Relaxed structures: Fddd TiGe2(010) on Fm-3m Cu(111)

1 cell of TiGe2(010) on 4 of Cu(111), with [10-1] along [10-1]; the film is strained by +0.6% and +0.0% in the plane and +0.1% along its normal. The learned potential PET-MAD placed the film on the substrate, for up to three pairs of terminations. DFT then relaxed up to 6 Å on each side of the interface, with the rest of the substrate held and the rest of the film rigid, and the same atoms of each slab alone.

The interface (24 Cu, 12 Ge and 6 Ti atoms), relaxed in r2SCAN+rVV10:
42
Lattice="5.0479 0 0 -2.5239 4.3716 0 0 0 38.4" pbc="T T F"
Cu 1.262 0.724 7.37
Cu 3.787 0.724 7.37
Cu 0.001 2.909 7.37
Cu 2.525 2.909 7.37
Cu 0 1.452 9.397
Cu 2.524 1.452 9.397
Cu -1.262 3.638 9.397
Cu 1.262 3.638 9.397
Cu 0.005 0.002 11.43
Cu 2.529 0.002 11.43
Cu -1.257 2.188 11.43
Cu 1.267 2.188 11.43
Cu 1.276 0.726 13.464
Cu 3.809 0.72 13.492
Cu 0.017 2.908 13.496
Cu 2.534 2.912 13.463
Cu 2.53 1.464 15.498
Cu -1.276 3.651 15.495
Cu 0.038 1.443 15.568
Cu 1.284 3.632 15.583
Cu 2.435 0.002 17.482
Cu -1.238 2.242 17.48
Cu 5.014 0.015 17.757
Cu 1.249 2.219 17.756
Ge 3.139 1.113 19.397
Ti -0.641 3.295 19.97
Ge 1.882 3.3 20.459
Ge 0.622 1.112 21.253
Ti 3.145 1.109 22.039
Ge -0.645 3.297 22.729
Ge 1.88 3.296 23.448
Ti 0.619 1.11 24.087
Ge 3.143 1.111 24.86
Ge -0.643 3.295 25.596
Ti 1.881 3.295 26.325
Ge 0.616 1.11 27.046
Ge 3.139 1.107 27.686
Ti -0.645 3.294 28.362
Ge 1.882 3.29 29.302
Ge 0.622 1.103 29.928
Ti 3.147 1.109 30.403
Ge -0.63 3.287 31.118

The strained slab of Fddd TiGe2(010) alone (12 Ge and 6 Ti atoms), relaxed in r2SCAN+rVV10:
18
Lattice="5.0479 0 0 -2.5239 4.3716 0 0 0 25.6" pbc="T T F"
Ge 3.267 1.112 6.852
Ti -0.618 3.338 7.592
Ge 1.903 3.253 8.012
Ge 0.591 1.107 8.707
Ti 3.131 1.125 9.644
Ge -0.64 3.304 10.322
Ge 1.876 3.301 10.987
Ti 0.611 1.115 11.613
Ge 3.134 1.116 12.435
Ge -0.652 3.3 13.172
Ti 1.873 3.301 13.901
Ge 0.608 1.115 14.621
Ge 3.131 1.113 15.261
Ti -0.654 3.299 15.938
Ge 1.874 3.296 16.878
Ge 0.614 1.108 17.503
Ti 3.139 1.114 17.978
Ge -0.638 3.292 18.693
